Relaxed structures from a DFT study of Bi on Se's site in free-standing monolayer SnSe (puckered)

They can include metastable forms and reference structures, such as a clean host or a free molecule. Learned potentials proposed many of the starting structures, and made any amorphous part.

A slab (BiSe49Sn50, charge -2, net moment 1 μB), relaxed in r2SCAN+rVV10:
100
Lattice="20.8404 0 0 0 22.4615 0 0 0 19" pbc="T T F"
Sn 8.319 13.499 7.65
Sn 4.117 9.003 7.746
Sn 8.333 9.018 7.679
Sn 12.534 9.03 7.692
Sn 4.126 13.523 7.714
Sn 12.545 13.512 7.664
Sn 16.711 13.544 7.737
Sn 8.337 17.973 7.696
Sn 12.527 17.984 7.707
Sn 8.333 0.03 7.78
Sn 12.531 0.042 7.797
Sn 4.108 4.498 7.849
Sn 8.321 4.521 7.766
Sn 12.543 4.529 7.783
Sn 16.71 9.023 7.772
Sn 20.826 9.008 7.796
Sn 20.824 13.552 7.769
Sn 4.141 18.043 7.796
Sn 16.697 18.064 7.821
Sn 20.833 18.077 7.84
Sn 4.149 0.029 7.875
Sn 16.687 0.044 7.904
Sn 16.725 4.517 7.876
Sn 20.825 4.471 7.938
Se 6.24 7.164 7.948
Se 10.429 7.161 7.946
Se 6.208 11.638 7.911
Se 10.427 11.645 7.86
Se 14.639 11.632 7.931
Se 6.255 16.123 7.905
Se 10.427 16.101 7.895
Se 14.591 16.116 7.92
Se 10.425 2.673 8.006
Se 14.603 7.152 7.975
Se 2.057 11.64 7.975
Se 18.77 11.632 7.991
Se 2.064 16.156 8.004
Se 18.771 16.155 8.015
Se 6.269 20.613 8.008
Se 10.427 20.643 7.982
Se 14.576 20.604 8.036
Se 14.604 2.649 8.082
Se 6.241 2.661 8.058
Se 2.055 7.108 8.054
Se 18.772 7.103 8.066
Se 2.098 20.602 8.063
Se 18.735 20.596 8.076
Se 2.077 2.594 8.176
Se 18.75 2.589 8.188
Sn 20.836 0.086 8.351
Se 8.343 9.428 10.329
Se 12.49 9.434 10.342
Se 8.333 13.841 10.304
Se 12.498 13.85 10.317
Se 8.362 0.389 10.445
Se 8.344 4.933 10.416
Se 12.484 4.936 10.432
Se 0.005 9.426 10.447
Se 4.174 9.407 10.397
Se 16.667 9.418 10.423
Se 0.003 13.901 10.429
Se 4.178 13.89 10.372
Se 16.668 13.904 10.394
Se 8.371 18.304 10.364
Se 12.456 18.31 10.373
Se 4.26 0.349 10.544
Se 12.465 0.4 10.459
Se 4.223 4.967 10.488
Se 16.62 4.978 10.515
Sn 10.409 11.359 10.532
Se 4.263 18.277 10.456
Se 16.579 18.284 10.48
Se 0.011 18.368 10.517
Se 16.585 0.358 10.572
Se 0.005 4.891 10.589
Sn 10.406 6.836 10.615
Sn 14.545 6.846 10.649
Sn 6.281 6.861 10.62
Sn 2.108 11.29 10.639
Sn 6.273 11.312 10.577
Sn 14.559 11.304 10.598
Sn 10.404 15.737 10.56
Sn 6.257 15.812 10.574
Sn 14.578 15.803 10.591
Sn 10.404 20.233 10.633
Sn 6.297 2.278 10.716
Sn 10.402 2.321 10.667
Sn 14.536 2.259 10.741
Sn 2.105 6.775 10.725
Sn 18.754 6.771 10.738
Sn 18.752 11.28 10.656
Sn 2.117 15.764 10.658
Sn 18.745 15.762 10.67
Sn 6.287 20.204 10.663
Sn 14.539 20.18 10.691
Sn 2.076 20.262 10.719
Sn 18.794 20.25 10.732
Sn 2.217 2.268 10.87
Sn 18.637 2.267 10.885
Bi 0.006 0.251 11.35

A slab (BiSe49Sn50, charge +2, net moment 1 μB), relaxed in HSE06:
100
Lattice="20.9809 0 0 0 22.5508 0 0 0 19" pbc="T T F"
Sn 4.273 0.113 7.772
Sn 16.711 0.057 7.832
Sn 0.014 4.629 7.802
Sn 20.951 17.948 7.8
Se 2.095 20.769 7.764
Sn 8.426 0.019 7.901
Sn 12.564 0 7.928
Se 2.118 2.731 7.873
Se 18.914 2.665 7.931
Sn 4.261 4.622 7.858
Sn 8.436 4.585 7.929
Sn 16.75 4.568 7.938
Se 18.865 20.767 7.947
Se 6.329 2.709 8.05
Sn 12.569 4.576 7.96
Sn -0.002 9.087 7.972
Sn 4.208 9.095 7.982
Sn 16.796 9.077 8.019
Sn 4.209 13.543 8.038
Sn 20.973 13.522 7.997
Sn 4.159 18.1 8.008
Sn 12.557 18.063 8.037
Sn 16.756 18.058 7.992
Sn 20.938 0.127 8.058
Se 14.666 2.698 8.112
Se 2.115 7.208 8.125
Sn 8.405 9.088 8.069
Sn 12.617 9.051 8.106
Sn 16.76 13.549 8.052
Sn 8.406 13.563 8.139
Sn 12.581 13.585 8.136
Sn 8.363 18.092 8.059
Se 6.283 20.741 8.131
Se 10.498 2.688 8.158
Se 14.736 7.118 8.221
Se 6.3 7.184 8.173
Se 10.511 7.203 8.222
Se 18.867 7.197 8.163
Se 2.105 11.666 8.226
Se 18.864 11.667 8.235
Se 2.108 16.175 8.185
Se 18.858 16.155 8.185
Se 10.483 20.67 8.192
Se 14.679 20.699 8.165
Se 6.332 11.681 8.285
Se 10.499 11.655 8.346
Se 14.647 11.696 8.31
Se 6.227 16.242 8.331
Se 10.451 16.217 8.318
Se 14.678 16.184 8.257
Sn 1.914 20.384 10.317
Se 4.177 0.502 10.453
Se 16.803 0.483 10.519
Sn 2.252 2.464 10.506
Se 0.034 4.913 10.495
Se 20.973 18.518 10.466
Se 8.387 0.422 10.574
Se 12.578 0.413 10.597
Sn 18.75 2.414 10.556
Se 4.142 4.84 10.573
Se 8.379 4.913 10.619
Sn 18.881 20.422 10.58
Sn 6.331 2.334 10.722
Se 16.957 4.715 10.661
Se 12.603 4.915 10.658
Se 0 9.385 10.656
Se 4.194 9.408 10.666
Se 16.791 9.413 10.699
Se 4.172 13.919 10.714
Se 16.796 13.944 10.727
Se 20.977 13.921 10.667
Se 8.309 18.542 10.718
Se 12.597 18.481 10.706
Se 16.829 18.513 10.661
Se 3.968 18.734 10.691
Sn 10.492 2.286 10.824
Sn 14.633 2.306 10.783
Sn 2.086 6.815 10.789
Sn 6.298 6.773 10.823
Sn 18.954 6.776 10.822
Se 12.644 9.335 10.796
Se 8.381 9.372 10.762
Se 8.368 13.964 10.813
Se 12.577 13.987 10.804
Sn 14.672 20.358 10.848
Sn 6.288 20.505 10.819
Sn 14.679 6.748 10.864
Sn 10.478 6.789 10.887
Sn 2.096 11.275 10.9
Sn 18.89 11.279 10.909
Sn 2.07 15.786 10.871
Sn 14.692 15.845 10.936
Sn 18.879 15.79 10.869
Sn 10.471 20.355 10.881
Sn 10.505 11.218 11.004
Sn 6.273 11.278 10.952
Sn 14.719 11.278 10.975
Sn 6.271 15.789 10.987
Sn 10.482 15.858 10.992
Bi 0.227 0.172 11.236

A slab (BiSe49Sn50, charge +1), relaxed in HSE06:
100
Lattice="20.9809 0 0 0 22.5508 0 0 0 19" pbc="T T F"
Se 18.933 2.638 7.711
Sn 0.13 4.585 7.822
Sn 16.74 22.506 7.801
Sn 8.395 0.021 7.946
Sn 12.567 0.017 7.922
Sn 4.247 4.55 7.887
Sn 8.403 4.538 7.898
Sn 12.571 4.601 7.908
Sn 0.003 9.044 7.917
Sn 4.223 9.086 7.886
Sn 8.394 9.114 7.892
Sn 16.829 9.053 7.924
Sn 0.002 13.564 7.93
Sn 4.17 13.576 7.95
Sn 12.626 13.582 7.938
Sn 16.795 13.563 7.936
Sn 12.569 18.044 7.941
Sn 16.768 18.043 7.928
Sn 20.97 18.054 7.915
Sn 4.223 0.075 7.956
Sn 16.822 4.519 7.97
Sn 12.6 9.057 7.95
Sn 8.411 13.559 7.985
Sn 4.198 18.086 8.028
Sn 8.383 18.086 7.983
Se 2.146 2.68 8.115
Se 6.315 2.65 8.123
Se 10.511 2.689 8.129
Se 14.664 2.721 8.101
Se 14.745 7.145 8.116
Se 18.885 7.146 8.131
Se 2.124 7.192 8.067
Se 6.326 7.232 8.078
Se 10.488 7.227 8.107
Se 10.538 11.647 8.121
Se 2.089 11.678 8.136
Se 6.297 11.716 8.123
Se 14.693 11.693 8.144
Se 18.899 11.69 8.125
Se 14.66 16.159 8.114
Se 18.887 16.185 8.135
Se 2.084 20.729 8.087
Se 14.668 20.671 8.12
Se 18.865 20.696 8.076
Sn 0.011 0.041 8.214
Se 2.117 16.213 8.163
Se 6.287 16.184 8.198
Se 10.46 16.197 8.17
Se 6.288 20.722 8.18
Se 10.488 20.686 8.153
Sn 18.773 2.236 10.279
Se 16.751 0.496 10.479
Se 0.091 4.904 10.504
Se 4.21 0.424 10.63
Se 8.412 0.419 10.615
Se 12.579 0.416 10.583
Se 8.384 4.932 10.56
Se 4.27 4.99 10.55
Se 12.567 5.03 10.588
Se 4.194 9.428 10.562
Se 20.974 9.391 10.591
Se 8.393 9.488 10.579
Se 16.814 9.463 10.587
Se 0.006 13.94 10.6
Se 4.184 13.934 10.629
Se 12.583 13.946 10.603
Se 16.795 13.933 10.607
Se 12.584 18.431 10.618
Se 16.729 18.375 10.591
Se 8.376 18.468 10.648
Se 20.976 18.473 10.588
Se 17.268 4.402 10.697
Sn 2.164 6.827 10.74
Se 12.701 9.319 10.658
Se 8.427 13.875 10.668
Se 4.158 18.501 10.71
Sn 2.048 20.347 10.71
Sn 18.871 20.332 10.743
Sn 6.311 2.291 10.801
Sn 10.483 2.298 10.797
Sn 14.614 2.336 10.762
Sn 2.242 2.416 10.821
Sn 19.019 6.7 10.785
Sn 10.412 6.835 10.778
Sn 6.32 6.855 10.75
Sn 14.476 7.039 10.767
Sn 2.085 11.279 10.8
Sn 6.264 11.328 10.792
Sn 14.758 11.325 10.813
Sn 18.91 11.317 10.796
Sn 10.443 11.354 10.774
Sn 2.082 15.814 10.831
Sn 10.515 15.803 10.838
Sn 14.705 15.84 10.796
Sn 18.882 15.807 10.806
Sn 10.48 20.326 10.827
Sn 14.672 20.26 10.791
Sn 6.29 15.774 10.852
Sn 6.295 20.363 10.854
Bi 20.905 0.442 11.289

A slab (BiSe49Sn50, charge +1), relaxed in HSE06:
100
Lattice="20.9809 0 0 0 22.5508 0 0 0 19" pbc="T T F"
Se 18.935 2.634 7.71
Sn 0.133 4.579 7.82
Sn 16.736 22.499 7.797
Sn 8.396 0.018 7.943
Sn 12.568 0.012 7.922
Sn 4.248 4.543 7.882
Sn 8.406 4.531 7.898
Sn 12.575 4.595 7.914
Sn 0.004 9.036 7.92
Sn 16.833 9.045 7.93
Sn 4.227 9.08 7.884
Sn 8.398 9.106 7.893
Sn 0.004 13.557 7.929
Sn 4.171 13.568 7.946
Sn 12.629 13.572 7.937
Sn 16.798 13.556 7.936
Sn 12.57 18.037 7.937
Sn 16.769 18.035 7.924
Sn 20.97 18.05 7.913
Sn 4.224 0.068 7.952
Sn 16.825 4.514 7.981
Sn 12.603 9.051 7.957
Sn 8.412 13.552 7.983
Sn 4.198 18.082 8.029
Sn 8.385 18.079 7.978
Se 6.317 2.645 8.121
Se 2.147 2.675 8.115
Se 10.514 2.684 8.131
Se 14.667 2.714 8.108
Se 14.747 7.142 8.123
Se 18.889 7.135 8.14
Se 2.126 7.185 8.066
Se 6.329 7.226 8.078
Se 10.49 7.22 8.112
Se 10.538 11.641 8.124
Se 2.091 11.671 8.136
Se 6.297 11.711 8.122
Se 14.696 11.684 8.148
Se 18.902 11.685 8.128
Se 14.661 16.152 8.11
Se 18.889 16.177 8.134
Se 2.084 20.723 8.089
Se 14.666 20.663 8.118
Se 18.863 20.692 8.073
Sn 0.01 0.037 8.207
Se 2.117 16.21 8.159
Se 6.288 16.179 8.194
Se 10.46 16.188 8.165
Se 6.289 20.718 8.179
Se 10.488 20.681 8.151
Sn 18.771 2.215 10.275
Se 16.749 0.482 10.477
Se 0.099 4.896 10.502
Se 4.272 4.984 10.544
Se 4.214 0.417 10.624
Se 8.414 0.414 10.613
Se 12.579 0.407 10.583
Se 8.385 4.925 10.559
Se 12.568 5.027 10.594
Se 4.197 9.422 10.56
Se 20.978 9.387 10.593
Se 8.393 9.485 10.579
Se 16.819 9.458 10.592
Se 0.009 13.935 10.599
Se 4.185 13.931 10.625
Se 12.585 13.939 10.602
Se 16.797 13.927 10.608
Se 12.581 18.421 10.614
Se 16.726 18.365 10.587
Se 8.376 18.461 10.644
Se 20.977 18.465 10.586
Se 17.282 4.386 10.708
Sn 2.17 6.822 10.74
Se 12.703 9.313 10.664
Se 8.427 13.87 10.665
Se 4.16 18.495 10.711
Sn 2.044 20.344 10.711
Sn 18.865 20.32 10.741
Sn 6.313 2.286 10.8
Sn 10.484 2.29 10.798
Sn 14.615 2.323 10.767
Sn 2.247 2.417 10.82
Sn 19.028 6.693 10.795
Sn 6.322 6.849 10.751
Sn 10.413 6.829 10.782
Sn 14.474 7.037 10.774
Sn 2.088 11.274 10.8
Sn 6.265 11.323 10.791
Sn 14.762 11.319 10.817
Sn 18.913 11.313 10.8
Sn 10.44 11.355 10.778
Sn 2.085 15.81 10.827
Sn 6.29 15.772 10.848
Sn 10.516 15.796 10.834
Sn 14.707 15.833 10.792
Sn 18.884 15.8 10.805
Sn 14.67 20.25 10.788
Sn 10.481 20.319 10.823
Sn 6.296 20.356 10.853
Bi 20.911 0.447 11.29

A slab (BiSe49Sn50, charge +2, net moment 1 μB), relaxed in HSE06:
100
Lattice="20.9809 0 0 0 22.5508 0 0 0 19" pbc="T T F"
Se 18.917 2.673 7.709
Sn 0.081 4.64 7.772
Sn 16.711 22.522 7.801
Sn 4.252 0.042 7.906
Se 2.135 2.701 7.917
Sn 4.29 4.575 7.885
Sn 20.978 17.993 7.942
Sn 8.433 4.548 7.954
Sn 12.56 4.603 7.989
Sn 16.775 4.554 7.996
Sn 0.003 9.068 7.995
Sn 4.218 9.088 7.995
Sn 16.807 9.071 8.038
Sn 0.006 13.536 8.041
Sn 16.783 18.032 8.032
Se 18.886 20.726 8.032
Sn 8.412 22.547 7.981
Sn 12.559 22.546 7.97
Sn 0.021 0.045 8.145
Se 6.336 2.663 8.121
Se 2.127 7.194 8.13
Sn 8.385 9.094 8.073
Sn 12.594 9.066 8.102
Sn 16.789 13.54 8.071
Sn 4.185 13.556 8.083
Sn 12.613 13.559 8.135
Sn 4.213 18.041 8.094
Sn 12.578 18.043 8.07
Sn 8.397 18.053 8.092
Se 2.094 20.725 8.101
Se 10.514 2.684 8.208
Se 14.653 2.722 8.153
Se 14.737 7.146 8.248
Se 6.297 7.18 8.204
Se 10.476 7.227 8.245
Se 18.879 7.162 8.187
Sn 8.407 13.553 8.158
Se 18.879 16.154 8.248
Se 6.29 20.707 8.237
Se 10.492 20.654 8.238
Se 14.675 20.666 8.189
Se 10.531 11.617 8.331
Se 2.099 11.656 8.266
Se 6.31 11.703 8.297
Se 14.673 11.673 8.317
Se 18.893 11.668 8.259
Se 6.3 16.149 8.335
Se 2.119 16.178 8.261
Se 10.478 16.185 8.339
Se 14.691 16.164 8.28
Sn 18.742 2.271 10.263
Se 16.77 0.495 10.484
Se 0.07 4.876 10.471
Se 8.406 0.412 10.649
Se 12.586 0.401 10.636
Se 4.184 0.498 10.579
Sn 2.251 2.434 10.551
Se 4.157 4.828 10.595
Se 8.367 4.903 10.639
Se 20.973 18.488 10.61
Se 17.253 4.411 10.726
Se 12.566 5 10.681
Se -0.002 9.353 10.682
Se 4.185 9.393 10.68
Se 16.821 9.43 10.713
Se 0.01 13.92 10.714
Se 16.802 13.91 10.748
Se 12.614 18.459 10.743
Se 16.822 18.485 10.703
Sn 2.05 20.358 10.733
Sn 18.918 20.36 10.676
Sn 6.347 2.321 10.804
Sn 14.616 2.327 10.817
Sn 19.024 6.717 10.837
Sn 2.114 6.792 10.793
Se 12.689 9.29 10.819
Se 8.357 9.422 10.769
Se 4.176 13.924 10.766
Se 8.429 13.879 10.841
Se 12.601 13.952 10.804
Se 4.144 18.511 10.767
Se 8.363 18.479 10.757
Sn 10.49 2.274 10.876
Sn 6.283 6.757 10.854
Sn 10.42 6.806 10.912
Sn 14.47 7.011 10.9
Sn 2.086 11.25 10.933
Sn 18.913 11.289 10.932
Sn 2.083 15.799 10.94
Sn 18.896 15.782 10.929
Sn 10.489 20.337 10.923
Sn 14.68 20.324 10.874
Sn 6.297 20.36 10.921
Sn 6.239 11.294 10.965
Sn 10.419 11.292 10.982
Sn 14.766 11.291 10.986
Sn 6.289 15.766 11.001
Sn 10.513 15.808 11.014
Sn 14.714 15.813 10.957
Bi 20.907 0.502 11.291

A slab (BiSe49Sn50, net moment 1 μB), relaxed in HSE06:
100
Lattice="20.9809 0 0 0 22.5508 0 0 0 19" pbc="T T F"
Sn 8.385 0.042 7.804
Sn 12.58 0.038 7.803
Sn 16.772 0.028 7.798
Sn 4.2 0.065 7.819
Sn 0.033 4.531 7.821
Sn 16.787 4.544 7.822
Sn 4.193 4.555 7.815
Sn 8.387 4.559 7.8
Sn 12.581 4.558 7.793
Sn 4.196 9.064 7.777
Sn 8.404 9.077 7.768
Sn 12.601 9.052 7.797
Sn 16.797 9.054 7.784
Sn 20.977 9.051 7.786
Sn 4.19 13.567 7.769
Sn 8.392 13.572 7.787
Sn 12.592 13.585 7.769
Sn 16.779 13.573 7.77
Sn 20.974 13.571 7.774
Sn 4.177 18.114 7.826
Sn 8.378 18.093 7.792
Sn 12.574 18.07 7.778
Sn 16.772 18.091 7.796
Sn 20.971 18.076 7.759
Se 18.891 2.639 7.923
Se 14.663 16.194 7.938
Se 2.093 20.736 7.891
Se 2.113 2.662 8.03
Se 6.294 2.682 8.005
Se 10.486 2.683 7.989
Se 14.681 2.682 7.982
Se 2.093 7.183 7.979
Se 6.306 7.21 7.951
Se 10.502 7.188 7.97
Se 14.707 7.161 7.975
Se 18.881 7.178 7.991
Se 2.092 11.697 7.961
Se 6.293 11.692 7.956
Se 10.49 11.695 7.95
Se 14.684 11.705 7.962
Se 18.878 11.697 7.962
Se 2.098 16.214 7.966
Se 6.274 16.225 7.966
Se 10.468 16.206 7.966
Se 18.879 16.21 7.954
Se 6.289 20.719 8
Se 10.481 20.718 7.991
Se 14.673 20.707 7.995
Se 18.868 20.722 7.953
Sn 20.972 0.096 8.178
Se 4.194 9.448 10.441
Se 8.405 9.459 10.433
Se 16.779 9.453 10.443
Se 20.976 9.45 10.448
Se 12.575 13.948 10.431
Se 20.975 13.95 10.437
Se 4.19 13.95 10.435
Se 16.785 13.962 10.434
Se 0.002 18.457 10.43
Se 4.227 0.395 10.5
Se 8.398 0.421 10.472
Se 12.572 0.426 10.466
Se 16.752 0.437 10.48
Se 0 4.927 10.481
Se 12.595 4.942 10.462
Se 16.821 4.885 10.5
Se 4.233 4.996 10.469
Se 8.396 4.955 10.458
Se 12.603 9.443 10.456
Se 8.375 13.947 10.45
Se 12.568 18.435 10.451
Se 16.728 18.384 10.462
Se 4.174 18.47 10.505
Se 8.383 18.452 10.463
Sn 2.037 20.356 10.515
Sn 14.644 2.311 10.648
Sn 18.8 2.27 10.563
Sn 10.487 6.822 10.639
Sn 14.706 6.792 10.638
Sn 6.31 6.862 10.626
Sn 2.094 11.322 10.629
Sn 6.3 11.322 10.625
Sn 10.507 11.335 10.621
Sn 14.688 11.331 10.631
Sn 18.877 11.324 10.631
Sn 2.091 15.822 10.631
Sn 6.276 15.835 10.627
Sn 10.485 15.812 10.633
Sn 18.873 15.829 10.621
Sn 14.694 15.854 10.612
Sn 18.888 20.346 10.604
Sn 2.228 2.345 10.725
Sn 6.305 2.286 10.67
Sn 10.483 2.307 10.655
Sn 2.103 6.819 10.65
Sn 18.907 6.798 10.66
Sn 6.287 20.335 10.665
Sn 10.478 20.322 10.653
Sn 14.672 20.278 10.654
Bi 0.042 0.289 11.241

A slab (BiSe49Sn50, net moment 1 μB), relaxed in HSE06:
100
Lattice="20.9809 0 0 0 22.5508 0 0 0 19" pbc="T T F"
Sn 4.212 0.05 7.822
Sn 8.397 0.027 7.811
Sn 12.59 0.021 7.806
Sn 16.78 0.013 7.803
Sn 0.044 4.515 7.828
Sn 4.203 4.539 7.822
Sn 8.398 4.544 7.808
Sn 12.592 4.545 7.803
Sn 16.797 4.528 7.828
Sn 0.007 9.035 7.794
Sn 4.207 9.049 7.786
Sn 12.612 9.037 7.809
Sn 16.807 9.037 7.792
Sn 8.414 9.062 7.778
Sn 0.003 13.554 7.779
Sn 4.199 13.551 7.777
Sn 8.403 13.554 7.794
Sn 12.603 13.566 7.775
Sn 16.79 13.555 7.777
Sn -0.002 18.06 7.761
Sn 4.188 18.098 7.829
Sn 8.39 18.076 7.796
Sn 12.584 18.052 7.784
Sn 16.781 18.071 7.797
Se 18.9 2.624 7.924
Se 14.673 16.174 7.942
Se 2.104 20.719 7.892
Se 2.124 2.646 8.039
Se 6.305 2.666 8.011
Se 10.496 2.669 7.994
Se 14.69 2.668 7.985
Se 14.716 7.145 7.979
Se 2.104 7.166 7.984
Se 6.317 7.194 7.959
Se 10.513 7.172 7.976
Se 18.891 7.161 7.996
Se 2.103 11.679 7.967
Se 6.303 11.675 7.961
Se 10.499 11.676 7.955
Se 14.695 11.686 7.969
Se 18.889 11.679 7.967
Se 2.107 16.198 7.968
Se 6.285 16.207 7.968
Se 10.479 16.187 7.971
Se 18.89 16.192 7.959
Se 6.301 20.703 8.004
Se 10.492 20.702 7.995
Se 14.682 20.691 7.998
Se 18.877 20.706 7.957
Sn 0 0.076 8.177
Se 4.205 9.432 10.45
Se 8.415 9.443 10.444
Se 0.005 13.932 10.442
Se 4.199 13.936 10.442
Se 12.586 13.929 10.436
Se 16.796 13.946 10.441
Se 0.011 18.44 10.432
Se 4.238 0.377 10.503
Se 8.409 0.405 10.478
Se 12.583 0.41 10.47
Se 16.762 0.422 10.486
Se 0.01 4.909 10.489
Se 8.406 4.939 10.467
Se 12.605 4.927 10.473
Se 16.83 4.867 10.507
Se 4.244 4.98 10.477
Se 0.005 9.432 10.456
Se 12.612 9.428 10.469
Se 16.789 9.437 10.452
Se 8.384 13.93 10.458
Se 8.395 18.435 10.466
Se 12.579 18.418 10.457
Se 16.737 18.366 10.463
Se 4.186 18.451 10.509
Sn 2.046 20.338 10.515
Sn 18.809 2.254 10.563
Sn 6.319 6.846 10.633
Sn 10.497 6.807 10.645
Sn 14.718 6.777 10.642
Sn 2.104 11.307 10.635
Sn 6.31 11.307 10.63
Sn 10.516 11.322 10.626
Sn 14.699 11.315 10.638
Sn 18.888 11.307 10.636
Sn 2.099 15.808 10.634
Sn 6.285 15.822 10.629
Sn 10.496 15.793 10.638
Sn 14.706 15.838 10.616
Sn 18.884 15.813 10.626
Sn 18.897 20.329 10.607
Sn 2.239 2.326 10.733
Sn 6.316 2.268 10.675
Sn 10.495 2.29 10.66
Sn 14.653 2.296 10.651
Sn 2.113 6.802 10.656
Sn 18.917 6.78 10.664
Sn 6.297 20.317 10.669
Sn 10.489 20.306 10.657
Sn 14.683 20.26 10.657
Bi 0.05 0.272 11.239

A slab (BiSe49Sn50, charge +2, net moment 1 μB), relaxed in r2SCAN+rVV10:
100
Lattice="20.8404 0 0 0 22.4615 0 0 0 19" pbc="T T F"
Sn 0.018 4.622 7.747
Sn 16.628 0.043 7.812
Sn 4.229 0.062 7.815
Se 18.772 2.683 7.833
Sn 0.008 17.893 7.843
Sn 8.364 0 7.909
Se 2.096 2.693 7.855
Sn 8.375 4.548 7.927
Sn 12.486 4.549 7.926
Sn 4.235 4.579 7.854
Sn 16.63 4.572 7.859
Sn 0.01 9.06 7.939
Se 2.089 20.661 7.93
Sn 12.493 22.458 7.91
Sn 4.183 9.058 7.976
Sn 16.683 9.059 7.976
Sn 0.008 13.482 7.994
Sn 4.195 13.492 8.033
Sn 16.661 13.498 8.036
Sn 4.17 17.995 8.013
Sn 8.34 18.008 8.047
Sn 12.503 17.999 8.042
Sn 16.675 17.983 8
Se 18.76 20.648 7.955
Sn -0.001 0.102 8.085
Se 6.283 2.678 8.113
Se 14.577 2.678 8.112
Sn 8.345 9.034 8.067
Sn 12.523 9.024 8.077
Sn 8.359 13.513 8.135
Sn 12.502 13.523 8.127
Se 10.431 2.667 8.195
Se 6.245 7.134 8.211
Se 14.63 7.116 8.211
Se 2.107 7.178 8.159
Se 10.435 7.159 8.247
Se 18.751 7.18 8.161
Se 2.112 16.088 8.239
Se 18.748 16.088 8.235
Se 6.248 20.626 8.202
Se 10.427 20.582 8.245
Se 14.604 20.617 8.204
Se 2.105 11.623 8.263
Se 6.304 11.63 8.326
Se 14.554 11.64 8.328
Se 18.751 11.624 8.264
Se 6.241 16.133 8.321
Se 14.599 16.119 8.307
Se 10.434 11.596 8.371
Se 10.419 16.146 8.354
Se 4.136 0.485 10.506
Se 16.723 0.495 10.502
Sn 2.204 2.419 10.484
Sn 18.66 2.407 10.451
Se 0.01 4.876 10.451
Se 0.012 18.416 10.506
Sn 2.007 20.323 10.546
Se 8.343 0.414 10.579
Se 12.514 0.412 10.578
Se 16.828 4.736 10.587
Se 4.074 4.781 10.574
Se 8.324 4.887 10.62
Se 12.539 4.889 10.623
Se 0.008 9.353 10.624
Sn 18.817 20.306 10.582
Se 4.171 9.364 10.661
Se 16.685 9.37 10.661
Se 0.008 13.859 10.665
Se 4.167 13.862 10.71
Se 16.69 13.872 10.712
Se 8.298 18.425 10.717
Se 12.546 18.416 10.713
Se 16.747 18.448 10.676
Se 4.074 18.492 10.692
Sn 6.298 2.308 10.788
Sn 14.553 2.309 10.786
Sn 2.057 6.768 10.821
Sn 18.816 6.765 10.822
Se 8.32 9.308 10.761
Se 12.556 9.297 10.77
Se 8.338 13.9 10.806
Se 12.51 13.905 10.799
Sn 10.429 2.271 10.866
Sn 6.244 6.727 10.861
Sn 14.619 6.714 10.855
Sn 10.425 6.751 10.913
Sn 2.089 11.233 10.938
Sn 18.771 11.234 10.939
Sn 2.083 15.723 10.925
Sn 18.773 15.729 10.921
Sn 6.247 20.321 10.888
Sn 10.423 20.27 10.933
Sn 14.602 20.295 10.889
Sn 6.24 11.223 10.997
Sn 10.436 11.162 11.034
Sn 14.623 11.229 10.997
Sn 6.241 15.748 10.992
Sn 10.425 15.777 11.032
Sn 14.611 15.758 10.984
Bi 0.02 0.341 11.253

A slab (BiSe49Sn50, charge +2, net moment 1 μB), relaxed in rev-vdW-DF2:
100
Lattice="21.3365 0 0 0 21.9672 0 0 0 19" pbc="T T F"
Sn 4.305 0.118 7.789
Sn 17.031 0.099 7.777
Se 2.134 2.572 7.784
Se 19.211 2.563 7.76
Sn 4.301 4.527 7.834
Sn 17.037 4.518 7.834
Sn 0.01 4.556 7.761
Sn 21.334 17.597 7.797
Se 2.128 20.141 7.83
Se 19.203 20.13 7.842
Sn 8.544 0.089 7.876
Sn 12.788 0.087 7.875
Sn 8.553 4.507 7.893
Sn 12.783 4.505 7.887
Sn -0.001 8.922 7.883
Sn 4.268 8.922 7.925
Sn 17.078 8.922 7.922
Sn -0.001 13.271 7.93
Sn 4.272 17.663 7.938
Sn 17.056 17.66 7.929
Se 6.412 2.56 7.967
Se 10.668 2.557 8.019
Se 14.923 2.561 7.966
Se 6.395 6.942 8.015
Se 14.956 6.927 8.014
Se 2.146 6.971 7.982
Se 10.673 6.953 8.049
Se 19.191 6.973 7.986
Sn 8.536 8.904 7.989
Sn 12.805 8.896 8
Sn 4.278 13.274 7.954
Sn 8.538 13.296 8.043
Sn 12.804 13.303 8.035
Sn 17.053 13.275 7.956
Se 2.156 15.7 8.028
Se 19.184 15.702 8.023
Sn 8.544 17.689 7.966
Sn 12.784 17.68 7.963
Se 6.395 20.124 8.017
Se 14.935 20.117 8.011
Sn 21.33 0.117 8.059
Se 2.145 11.335 8.053
Se 6.445 11.338 8.095
Se 10.673 11.311 8.136
Se 14.895 11.34 8.097
Se 19.19 11.334 8.052
Se 6.399 15.727 8.088
Se 10.661 15.737 8.117
Se 14.926 15.72 8.075
Se 10.665 20.102 8.053
Sn 19.114 2.37 10.426
Se 4.217 0.386 10.525
Se 17.118 0.396 10.513
Sn 2.225 2.388 10.464
Se -0.002 4.733 10.497
Se 0.008 17.935 10.515
Sn 2.088 19.897 10.495
Sn 19.229 19.892 10.52
Se 8.529 0.356 10.597
Se 12.803 0.353 10.594
Se 17.183 4.637 10.591
Se 4.2 4.686 10.585
Se 8.514 4.739 10.624
Se 12.827 4.743 10.622
Se 0 9.125 10.61
Se 4.265 9.129 10.649
Se 17.07 9.132 10.646
Se -0.002 13.528 10.644
Sn 6.414 2.303 10.685
Sn 10.665 2.293 10.734
Sn 14.912 2.301 10.684
Sn 2.098 6.709 10.696
Sn 6.395 6.672 10.718
Sn 14.946 6.659 10.711
Sn 19.254 6.707 10.7
Se 8.517 9.098 10.719
Se 12.841 9.08 10.729
Se 4.264 13.529 10.674
Se 12.799 13.549 10.749
Se 17.076 13.534 10.675
Se 17.092 17.947 10.653
Se 4.207 17.98 10.665
Se 8.501 17.955 10.687
Se 12.827 17.95 10.684
Sn 6.4 19.913 10.741
Sn 14.93 19.895 10.735
Sn 10.665 6.669 10.764
Sn 2.136 11.078 10.777
Sn 6.383 11.068 10.817
Sn 14.96 11.07 10.819
Sn 19.2 11.077 10.776
Se 8.532 13.546 10.757
Sn 2.123 15.467 10.759
Sn 6.389 15.482 10.809
Sn 10.669 15.486 10.842
Sn 14.949 15.493 10.8
Sn 19.208 15.47 10.753
Sn 10.663 19.885 10.78
Sn 10.675 11.029 10.851
Bi 0.006 0.301 11.24
